Relaxed structures from a DFT study of these cases:
- cleavage on the (110) plane of NbC (Fm-3m)
- the (110) surface of NbC (Fm-3m)

They can include metastable forms, forms that only their symmetry keeps from distorting, and reference structures, such as a clean host or a free molecule. Many lattices were held, and may come from another functional. Learned potentials proposed many of the starting structures, and made any amorphous part.

A slab (10 C and 10 Nb atoms), relaxed in r2SCAN with the first 4 atoms held:
20
Lattice="3.1694 0 0 0 4.4821 0 0 0 26.8" pbc="T T F"
Nb 3.169 0 12.589
C 3.169 2.241 12.589
C 1.584 0 14.173
Nb 1.584 2.241 14.173
C 3.169 2.241 6.261
Nb 3.169 0 6.434
Nb 1.584 2.241 7.728
C 1.584 0 7.787
Nb 3.169 0 9.4
C 3.169 2.241 9.434
C 1.584 0 10.983
Nb 1.584 2.241 11.014
Nb 3.169 0 15.748
C 3.169 2.241 15.779
C 1.584 0 17.328
Nb 1.584 2.241 17.363
Nb 3.169 0 19.035
C 3.169 2.241 18.975
Nb 1.584 2.241 20.328
C 1.584 0 20.502

A slab (20 C and 20 Nb atoms), relaxed in r2SCAN with the first 8 atoms held:
40
Lattice="0 4.4821 0 -6.3387 0 0 0 0 26.8" pbc="T T F"
Nb -3.169 0 12.589
Nb 0 0 12.589
C -3.169 2.241 12.589
C 0 2.241 12.589
C -4.754 0 14.173
C -1.585 0 14.173
Nb -4.754 2.241 14.173
Nb -1.585 2.241 14.173
C -3.169 2.241 6.259
C 0 2.241 6.259
Nb -3.169 0 6.434
Nb 0 0 6.434
Nb -4.754 2.241 7.727
Nb -1.585 2.241 7.727
C -4.754 0 7.787
C -1.585 0 7.787
Nb -3.169 0 9.4
Nb 0 0 9.4
C -3.169 2.241 9.433
C 0 2.241 9.433
C -4.754 0 10.983
C -1.585 0 10.983
Nb -4.754 2.241 11.014
Nb -1.585 2.241 11.014
Nb -3.169 0 15.748
Nb 0 0 15.748
C -3.169 2.241 15.779
C 0 2.241 15.779
C -4.754 0 17.329
C -1.585 0 17.329
Nb -4.754 2.241 17.362
Nb -1.585 2.241 17.362
Nb -3.169 0 19.035
Nb 0 0 19.035
C -3.169 2.241 18.975
C 0 2.241 18.975
Nb -4.754 2.241 20.328
Nb -1.585 2.241 20.328
C -4.754 0 20.503
C -1.585 0 20.503

A slab (20 C and 20 Nb atoms), relaxed in r2SCAN with the first 12 atoms held:
40
Lattice="0 4.4821 0 -6.3387 0 0 0 0 28.3" pbc="T T F"
C -3.17 2.24 12.588
C -0.001 2.24 12.588
Nb -3.17 4.481 12.588
Nb -0.001 4.481 12.588
Nb -4.755 2.24 14.173
Nb -1.585 2.24 14.173
C -4.755 4.481 14.173
C -1.585 4.481 14.173
C -3.17 2.24 15.757
C -0.001 2.24 15.757
Nb -3.17 4.481 15.757
Nb -0.001 4.481 15.757
C -3.17 2.24 6.313
Nb -3.17 4.481 6.507
C -4.735 4.481 7.782
C -1.605 4.481 7.782
Nb -4.671 2.24 7.916
Nb -1.669 2.24 7.916
Nb -0.001 4.481 9.268
C -3.17 2.24 9.393
C -0.001 2.24 9.392
Nb -3.17 4.481 9.511
Nb -4.761 2.24 10.996
Nb -1.579 2.24 10.996
C -4.778 4.481 11.001
C -1.562 4.481 11.001
Nb -4.761 2.24 17.349
Nb -1.579 2.24 17.349
C -4.778 4.481 17.344
C -1.562 4.481 17.344
Nb -3.17 4.481 18.834
C -3.17 2.24 18.953
C -0.001 2.24 18.953
Nb -0.001 4.481 19.078
Nb -4.671 2.24 20.43
Nb -1.669 2.24 20.43
C -4.735 4.481 20.563
C -1.605 4.481 20.563
Nb -3.17 4.481 21.838
C -3.17 2.24 22.032

A slab (20 C and 20 Nb atoms), relaxed in r2SCAN with the first 12 atoms held:
40
Lattice="0 4.4821 0 -6.3387 0 0 0 0 28.3" pbc="T T F"
Nb -3.169 0 12.589
Nb 0 0 12.589
C -3.169 2.241 12.589
C 0 2.241 12.589
C -4.754 0 14.173
C -1.585 0 14.173
Nb -4.754 2.241 14.173
Nb -1.585 2.241 14.173
Nb -3.169 0 15.758
Nb 0 0 15.758
C -3.169 2.241 15.758
C 0 2.241 15.758
C -2.146 2.084 5.675
C -3.368 2.278 6.176
Nb -3.119 0.032 6.476
C -4.705 0.006 7.801
C -1.618 4.477 7.845
Nb -4.62 2.242 7.914
Nb -1.665 2.242 7.884
Nb -6.337 0.005 9.261
C -6.337 2.245 9.373
C -3.173 2.246 9.415
Nb -3.165 0.002 9.537
C -4.781 0.001 11
C -1.553 0 10.996
Nb -4.764 2.244 11.012
Nb -1.58 2.242 11.007
C -4.769 4.482 17.339
C -1.57 4.481 17.338
Nb -4.771 2.241 17.363
Nb -1.571 2.241 17.363
Nb -3.169 4.481 18.846
C -3.17 2.239 18.91
C 0 2.24 18.978
Nb -6.338 4.481 19.073
Nb -4.675 2.239 20.354
Nb -1.665 2.24 20.353
C -4.737 4.481 20.617
C -1.602 4.481 20.617
Nb -3.17 4.478 21.844
